Relaxed structures from a DFT study of the aqueous cleavage of the Ga-O bond of Ga(OH)2(H2O)-OGa(OH)2(H2O) (a cluster model of Ga2O3) by two HF; 3 further explicit waters, its parts already together

They can include metastable forms and fragments. Learned potentials proposed many of the starting structures.

The reactants' complex (2 F, 2 Ga, 16 H and 10 O atoms, singlet), relaxed in B3LYP-D4 in a continuum of water:
30
pbc="F F F"
O -2.551 1.262 0.83
Ga -1.932 0.586 -0.79
O -2.426 1.466 -2.322
O -2.312 -1.231 -0.951
O -0.027 0.62 -0.591
Ga 0.97 0.275 0.995
O 2.364 -0.785 -0.084
O -0.317 1.442 2.106
O 0.438 -1.27 1.894
F 1.348 -2.64 -1.473
F 1.505 3.581 2.172
O 2.334 1.449 1.541
O 0.831 -0.465 -2.862
O -0.566 -2.744 0.072
H -3.042 2.09 0.72
H -2.243 2.416 -2.261
H -1.246 1.466 1.692
H -3.224 -1.455 -0.71
H 2.01 -1.567 -0.624
H -0.004 2.365 2.186
H -0.199 -2.197 0.87
H -0.191 -1.073 2.604
H 0.377 0.26 -1.435
H 1.946 2.671 1.875
H 3.095 -1.124 0.457
H 3.118 1.443 0.971
H 0.055 -0.554 -3.435
H 0.991 -1.369 -2.488
H -1.317 -2.156 -0.346
H 0.214 -2.761 -0.612

The products' complex (2 F, 2 Ga, 16 H and 10 O atoms, singlet), relaxed in B3LYP-D4 in a continuum of water:
30
pbc="F F F"
O -1.465 1.317 -1.015
Ga -2.092 -0.09 0.039
O -1.758 0.125 1.842
O -3.83 -0.398 -0.473
O -1.038 -1.649 -0.384
Ga 1.96 -0.101 -1.219
O 0.902 1.438 -2.158
O 0.778 -1.266 -2.096
O 1.703 0.864 0.444
F 3.498 0.432 -2.042
F 2.703 -1.528 -0.221
O 0.081 2.956 0.493
O 0.781 -0.319 2.552
O 0.823 -2.726 1.207
H -0.038 1.421 -1.791
H -2.209 0.898 2.213
H 0.395 -0.848 -2.882
H -4.254 -1.077 0.073
H 1.243 2.331 -1.986
H -0.354 -1.51 -1.153
H 1.137 1.696 0.44
H 1.41 0.344 1.272
H -0.489 -2.07 0.337
H -0.256 3.079 1.394
H -2.169 1.684 -1.572
H -0.638 2.484 0.005
H -0.176 -0.107 2.368
H 0.845 -1.273 2.336
H 0.916 -3.684 1.314
H 1.591 -2.422 0.661

An intermediate (2 F, 2 Ga, 16 H and 10 O atoms, singlet), relaxed in B3LYP-D4 in a continuum of water:
30
pbc="F F F"
O -1.871 1.852 -0.302
Ga -1.866 0.123 0.414
O -1.113 0.175 2.102
O -3.463 -0.78 0.42
O -0.623 -0.742 -0.773
Ga 0.914 0.048 -1.549
O 2.224 -1.372 -1.062
O -0.166 1.64 -2.217
O 1.723 1.194 -0.229
F 1.381 -0.223 -3.293
F 2.056 -2.458 1.124
O 0.294 3.3 0.44
O 1.58 -0.026 2.016
O -0.281 -3.16 0.229
H 2.171 -1.848 -0.136
H -1.518 -0.47 2.7
H -0.544 1.487 -3.099
H -3.815 -0.895 -0.475
H 2.325 -2.056 -1.742
H -0.937 1.828 -1.586
H 1.22 2.048 -0.029
H 1.753 0.707 0.684
H -0.481 -1.685 -0.45
H -0.593 2.882 0.296
H -2.756 2.231 -0.405
H 0.369 3.425 1.398
H 0.591 0.021 2.113
H 1.77 -0.971 1.785
H 0.587 -2.99 0.686
H -0.931 -3.285 0.937

An intermediate (2 F, 2 Ga, 16 H and 10 O atoms, singlet), relaxed in B3LYP-D4 in a continuum of water:
30
pbc="F F F"
O -2.051 -0.729 2.625
Ga -1.639 -0.348 0.862
O -2.594 -1.144 -0.509
O -1.554 1.496 0.646
O 0.123 -0.963 0.523
Ga 1.812 -0.051 0.014
O 1.587 -0.931 -1.838
O 1.921 0.867 1.852
O 0.745 1.571 -0.577
F 3.366 0.788 -0.594
F 2.713 -1.546 0.704
O -0.967 -0.996 -2.63
O -0.182 1.604 -3.095
O 0.314 -0.001 3.766
H 0.636 -1.011 -2.139
H -3.472 -0.753 -0.631
H 1.791 1.828 1.817
H -1.56 1.965 1.495
H 2.057 -0.456 -2.542
H 1.289 0.522 2.558
H 0.504 1.597 -1.545
H -0.134 1.652 -0.087
H 0.347 -1.786 0.983
H -1.233 -1.638 -3.305
H -2.294 -1.658 2.76
H -1.626 -1.077 -1.882
H -0.535 0.683 -3.077
H 0.482 1.606 -3.801
H 0.714 -0.758 4.221
H -0.56 -0.333 3.425
